Relaxed crystal structures

CaLaH5 (I41md), relaxed in r2SCAN:
{"group": "I4_1md", "cell": {"a": 5.532, "c": 10.885}, "sites": [["Ca", "4a", 0, 0, 0], ["La", "4a", 0, 0, 0.4721], ["H", "4a", 0, 0, 0.2477], ["H", "16c", 0.2201, 0.2464, 0.8617]]}

CaLaSnH (P4/nmm), relaxed in r2SCAN:
{"group": "P4/nmm", "origin": 2, "cell": {"a": 4.682, "c": 9.031}, "sites": [["H", "2a", 0.75, 0.25, 0], ["Ca", "2b", 0.75, 0.25, 0.5], ["La", "2c", 0.25, 0.25, 0.1105], ["Sn", "2c", 0.25, 0.25, 0.7368]]}

SrCaLaH7 (P3m1), relaxed in r2SCAN:
{"group": "P3m1", "cell": {"a": 3.978, "c": 9.781}, "sites": [["La", "1a", 0, 0, 0], ["Ca", "1b", "1/3", "2/3", 0.3443], ["Sr", "1c", "2/3", "1/3", 0.6785], ["H", "1b", "1/3", "2/3", 0.8792], ["H", "1a", 0, 0, 0.2551], ["H", "1a", 0, 0, 0.7563], ["H", "1b", "1/3", "2/3", 0.1076], ["H", "1b", "1/3", "2/3", 0.5765], ["H", "1c", "2/3", "1/3", 0.4139], ["H", "1c", "2/3", "1/3", 0.9587]]}

SrCaLaH7 (P3m1), relaxed in r2SCAN:
{"group": "P3m1", "cell": {"a": 3.958, "c": 9.899}, "sites": [["La", "1a", 0, 0, 0], ["Sr", "1b", "1/3", "2/3", 0.3621], ["Ca", "1c", "2/3", "1/3", 0.6936], ["H", "1b", "1/3", "2/3", 0.8884], ["H", "1a", 0, 0, 0.2576], ["H", "1a", 0, 0, 0.7592], ["H", "1b", "1/3", "2/3", 0.1091], ["H", "1b", "1/3", "2/3", 0.6086], ["H", "1c", "2/3", "1/3", 0.4507], ["H", "1c", "2/3", "1/3", 0.9482]]}

CaLaH5 (R-3m), relaxed in r2SCAN:
{"group": "R-3m", "cell": {"a": 3.903, "c": 38.999}, "sites": [["La", "6c", 0, 0, 0.381], ["Ca", "6c", 0, 0, 0.1269], ["H", "6c", 0, 0, 0.259], ["H", "6c", 0, 0, 0.0617], ["H", "6c", 0, 0, 0.1857], ["H", "6c", 0, 0, 0.3162], ["H", "6c", 0, 0, 0.4417]]}

CaLaH5 (R-3m), relaxed in r2SCAN:
{"group": "R-3m", "cell": {"a": 3.898, "c": 39.164}, "sites": [["Ca", "3a", 0, 0, 0], ["Ca", "3b", 0, 0, 0.5], ["La", "6c", 0, 0, 0.254], ["H", "6c", 0, 0, 0.386], ["H", "6c", 0, 0, 0.0646], ["H", "6c", 0, 0, 0.1876], ["H", "6c", 0, 0, 0.3137], ["H", "6c", 0, 0, 0.4417]]}

Ca2LaH7 (P3m1), relaxed in r2SCAN:
{"group": "P3m1", "cell": {"a": 3.886, "c": 9.58}, "sites": [["La", "1a", 0, 0, 0], ["Ca", "1b", "1/3", "2/3", 0.3564], ["Ca", "1c", "2/3", "1/3", 0.6812], ["H", "1b", "1/3", "2/3", 0.8843], ["H", "1a", 0, 0, 0.2638], ["H", "1a", 0, 0, 0.7505], ["H", "1b", "1/3", "2/3", 0.1148], ["H", "1b", "1/3", "2/3", 0.5927], ["H", "1c", "2/3", "1/3", 0.4321], ["H", "1c", "2/3", "1/3", 0.9412]]}

CaLaH5 (R3m), relaxed in PBEsol:
{"group": "R3m", "cell": {"a": 3.859, "c": 19.072}, "sites": [["La", "3a", 0, 0, 0], ["Ca", "3a", 0, 0, 0.5101], ["H", "3a", 0, 0, 0.2738], ["H", "3a", 0, 0, 0.1268], ["H", "3a", 0, 0, 0.3881], ["H", "3a", 0, 0, 0.635], ["H", "3a", 0, 0, 0.8745]]}

BaCaLaH7 (P3m1), relaxed in r2SCAN:
{"group": "P3m1", "cell": {"a": 4.074, "c": 10.031}, "sites": [["La", "1a", 0, 0, 0], ["Ca", "1b", "1/3", "2/3", 0.3315], ["Ba", "1c", "2/3", "1/3", 0.6745], ["H", "1b", "1/3", "2/3", 0.8745], ["H", "1a", 0, 0, 0.2463], ["H", "1a", 0, 0, 0.7653], ["H", "1b", "1/3", "2/3", 0.1008], ["H", "1b", "1/3", "2/3", 0.5566], ["H", "1c", "2/3", "1/3", 0.3969], ["H", "1c", "2/3", "1/3", 0.9741]]}

CaLaH4F (R3m), relaxed in r2SCAN:
{"group": "R3m", "cell": {"a": 4.043, "c": 19.034}, "sites": [["La", "3a", 0, 0, 0], ["Ca", "3a", 0, 0, 0.511], ["H", "3a", 0, 0, 0.2665], ["H", "3a", 0, 0, 0.1253], ["H", "3a", 0, 0, 0.3885], ["F", "3a", 0, 0, 0.6429], ["H", "3a", 0, 0, 0.8716]]}

CaLaH4F (R3m), relaxed in r2SCAN:
{"group": "R3m", "cell": {"a": 3.893, "c": 19.514}, "sites": [["La", "3a", 0, 0, 0], ["Ca", "3a", 0, 0, 0.5088], ["H", "3a", 0, 0, 0.2772], ["F", "3a", 0, 0, 0.1301], ["H", "3a", 0, 0, 0.3893], ["H", "3a", 0, 0, 0.6371], ["H", "3a", 0, 0, 0.8781]]}
